Relaxed surfaces of SAs3La4 (R-3m)

Miller indices refer to the conventional cell with roughly a = 4.3 Å, c = 42.3 Å. A slab's termination, or an adsorbate's site, needn't be the most stable one. Unless it was free, the lattice is the bulk crystal's, which may come from another functional.

A (01-18) slab (12 As, 16 La and 4 S atoms), relaxed in r2SCAN+rVV10:
32
Lattice="4.3261 0 0 0 17.2068 0 0 0 24.8971" pbc="T T F"
As 0 8.35 7.815
As 0 12.754 7.81
S 0 4.106 7.934
La 2.163 10.581 7.91
La 2.163 14.916 7.94
As 0 17.141 7.875
La 2.163 6.267 7.986
La 2.163 1.99 8.079
S 2.163 1.975 10.93
As 2.163 6.206 10.91
La 0 8.413 10.927
As 2.163 10.579 10.893
La 0 12.754 10.893
As 2.163 14.946 10.914
La 0 4.079 10.962
La 0 17.068 10.96
La 2.163 1.923 13.937
La 2.163 14.911 13.935
As 0 4.044 13.983
La 2.163 6.236 14.004
As 0 8.411 14.005
La 2.163 10.577 13.97
As 0 12.784 13.987
S 0 17.015 13.967
La 0 17 16.818
La 0 12.724 16.911
As 2.163 1.85 17.023
La 0 4.074 16.957
La 0 8.41 16.987
S 2.163 14.884 16.963
As 2.163 6.237 17.087
As 2.163 10.64 17.082

A (0 1 -1 11) slab (24 As, 32 La and 8 S atoms), relaxed in r2SCAN+rVV10:
64
Lattice="8.6522 0 0 2.1631 19.6207 0 0 0 26.3401" pbc="T T F"
S 8.65 0.342 7.917
La 2.028 2.25 8.228
La 6.623 2.252 8.232
As 4.324 4.203 8.351
As 8.653 4.3 8.457
La 2.182 6.436 8.91
La 6.47 6.437 8.893
As 4.327 8.549 9.148
As 8.651 8.538 9.137
La 6.492 10.647 9.622
La 2.16 10.656 9.581
As 4.324 12.825 9.826
As 8.653 12.827 9.827
La 2.164 14.832 10.325
La 6.488 14.824 10.352
S 4.348 16.922 10.504
S 8.631 16.921 10.505
La 2.163 19.032 10.659
La 6.489 18.956 10.937
As 2.182 1.518 11.063
As 6.47 1.52 11.067
La 4.323 3.723 11.468
La 8.655 3.748 11.536
As 2.168 5.883 11.836
As 6.484 5.88 11.811
La 4.336 8.033 12.196
La 8.642 8.03 12.191
As 2.162 10.192 12.53
As 6.491 10.19 12.602
La 4.334 12.291 12.858
La 8.645 12.292 12.858
S 2.163 14.374 13.157
S 6.489 14.375 13.183
La 4.318 16.458 13.483
La 8.66 16.457 13.482
As 2.162 18.559 13.738
As 6.49 18.556 13.81
La 2.153 1.096 14.144
La 6.499 1.098 14.149
As 4.321 3.245 14.504
As 8.657 3.248 14.529
La 6.486 5.38 14.804
La 2.166 5.405 14.872
As 4.307 7.61 15.277
As 8.671 7.609 15.273
La 2.163 9.793 15.403
La 6.49 9.717 15.681
S 4.304 11.827 15.836
S 8.673 11.828 15.835
La 2.164 13.925 15.989
La 6.489 13.917 16.015
As 4.328 15.923 16.514
As 8.651 15.922 16.514
La 2.16 18.102 16.719
La 6.492 18.093 16.759
As 2.162 0.579 17.192
As 6.49 0.591 17.203
La 4.308 2.692 17.43
La 8.672 2.691 17.447
As 6.488 4.828 17.883
As 2.165 4.925 17.989
La 4.461 6.878 18.112
La 8.519 6.877 18.109
S 6.491 8.786 18.424

A (0 1 -1 11) slab (12 As, 16 La and 4 S atoms), relaxed in r2SCAN+rVV10 with the first 12 atoms held:
32
Lattice="4.3261 0 0 2.1631 19.6207 0 0 0 26.0328" pbc="T T F"
As 2.163 1.561 11.1
La 4.326 3.736 11.483
As 2.163 5.876 11.833
La 4.326 8.016 12.182
As 2.163 10.19 12.565
La 4.326 12.277 12.863
S 2.163 14.374 13.17
La 4.326 16.472 13.477
As 2.163 18.559 13.775
La 2.163 1.112 14.158
As 4.326 3.253 14.508
La 2.163 5.393 14.857
S 4.326 0.292 8.014
La 2.163 2.094 8.162
As 4.326 4.285 8.466
La 2.163 6.372 8.869
As 4.326 8.547 9.164
La 2.163 10.622 9.59
As 4.326 12.82 9.837
La 2.163 14.818 10.319
S 4.326 16.885 10.542
La 2.163 19.056 10.657
As 4.326 7.607 15.316
La 2.163 9.781 15.489
S 4.326 11.828 15.84
La 2.163 13.916 16.005
As 4.326 15.924 16.508
La 2.163 18.096 16.74
As 2.163 0.594 17.208
La 4.326 2.68 17.434
As 2.163 4.899 17.96
La 4.326 6.83 18.11

A (01-15) slab (18 As, 24 La and 6 S atoms), relaxed in r2SCAN+rVV10:
48
Lattice="8.6522 0 0 2.1631 15.3378 0 0 0 25.906" pbc="T T F"
S 2.174 14.918 7.992
La 4.224 13.135 8.479
La 8.761 13.137 8.465
As 6.492 11.169 8.622
As 2.163 11.108 8.752
La 4.344 9.003 9.213
La 8.637 9.007 9.228
As 2.16 6.909 9.51
As 6.494 6.901 9.526
La 4.323 4.81 10.011
La 8.656 4.806 9.998
As 2.19 2.661 10.336
As 6.464 2.665 10.343
La 8.65 0.632 10.7
La 4.327 0.635 10.895
S 8.664 13.829 11.22
S 4.317 13.826 11.254
La 6.498 11.761 11.691
La 2.157 11.744 11.763
As 4.336 9.676 12.114
As 8.641 9.681 12.148
La 2.157 7.513 12.537
La 6.496 7.51 12.545
As 4.326 5.381 12.953
As 8.652 5.381 12.953
La 6.495 3.249 13.369
La 2.157 3.252 13.361
As 4.316 1.086 13.792
As 8.663 1.081 13.758
La 8.658 14.356 14.143
La 4.318 14.338 14.215
S 2.151 12.27 14.686
S 6.498 12.274 14.652
La 4.325 10.127 15.011
La 8.654 10.13 15.206
As 2.189 8.097 15.563
As 6.462 8.101 15.57
La 4.329 5.953 15.895
La 8.649 5.957 15.908
As 2.158 3.861 16.38
As 6.493 3.853 16.396
La 4.308 1.759 16.693
La 8.667 1.755 16.678
As 8.652 14.992 17.154
As 4.323 14.931 17.284
La 2.055 12.963 17.441
La 6.592 12.965 17.427
S 8.642 11.182 17.914

A (01-15) slab (9 As, 12 La and 3 S atoms), relaxed in r2SCAN+rVV10 with the first 10 atoms held:
24
Lattice="4.3261 0 0 2.1631 15.3378 0 0 0 25.4625" pbc="T T F"
La 4.326 0.547 10.799
S 4.326 13.813 11.242
La 2.163 11.74 11.685
As 4.326 9.68 12.135
La 2.163 7.509 12.534
As 4.326 5.381 12.953
La 2.163 3.253 13.372
As 4.326 1.082 13.771
La 4.326 14.36 14.221
S 2.163 12.287 14.664
S 2.163 14.929 8.129
La 4.326 13.212 8.357
As 2.163 11.065 8.737
La 4.326 8.995 9.193
As 2.163 6.87 9.554
La 4.326 4.755 9.998
As 2.163 2.654 10.419
La 4.326 10.158 15.064
As 2.163 8.143 15.606
La 4.326 5.957 15.896
As 2.163 3.855 16.412
La 4.326 1.747 16.689
As 4.326 14.913 17.252
La 2.163 12.943 17.407
